Relaxed crystal structures

Li5AuO4 (Fddd), relaxed in r2SCAN:
{"group": "Fddd", "origin": 2, "cell": {"a": 5.868, "b": 7.315, "c": 18.882}, "sites": [["Li", "8a", 0.125, 0.125, 0.125], ["Li", "16g", 0.125, 0.125, 0.2653], ["Li", "16g", 0.125, 0.125, 0.4795], ["Au", "8b", 0.125, 0.125, 0.625], ["O", "32h", 0.1221, 0.3726, 0.9487]]}

Li4TlY3O8 (P-4m2), relaxed in r2SCAN:
{"group": "P-4m2", "cell": {"a": 4.479, "c": 9.883}, "sites": [["Tl", "1a", 0, 0, 0], ["Y", "1c", 0.5, 0.5, 0.5], ["Y", "2g", 0, 0.5, 0.2443], ["Li", "1d", 0, 0, 0.5], ["Li", "1b", 0.5, 0.5, 0], ["Li", "2g", 0, 0.5, 0.7816], ["O", "2e", 0, 0, 0.2294], ["O", "2f", 0.5, 0.5, 0.2638], ["O", "2g", 0, 0.5, 0.004], ["O", "2g", 0, 0.5, 0.471]]}

Li2LuYO4 (I-4m2), relaxed in r2SCAN:
{"group": "I-4m2", "cell": {"a": 4.39, "c": 10.211}, "sites": [["Lu", "2a", 0, 0, 0], ["Li", "2b", 0, 0, 0.5], ["Y", "2c", 0, 0.5, 0.25], ["Li", "2d", 0, 0.5, 0.75], ["O", "4e", 0, 0, 0.2196], ["O", "4f", 0, 0.5, 0.0232]]}

Li4Lu3YO8 (P-4m2), relaxed in r2SCAN:
{"group": "P-4m2", "cell": {"a": 4.377, "c": 10.049}, "sites": [["Y", "1a", 0, 0, 0], ["Lu", "1c", 0.5, 0.5, 0.5], ["Lu", "2g", 0, 0.5, 0.2542], ["Li", "1d", 0, 0, 0.5], ["Li", "1b", 0.5, 0.5, 0], ["Li", "2g", 0, 0.5, 0.7269], ["O", "2e", 0, 0, 0.2332], ["O", "2f", 0.5, 0.5, 0.2793], ["O", "2g", 0, 0.5, 0.0339], ["O", "2g", 0, 0.5, 0.4812]]}
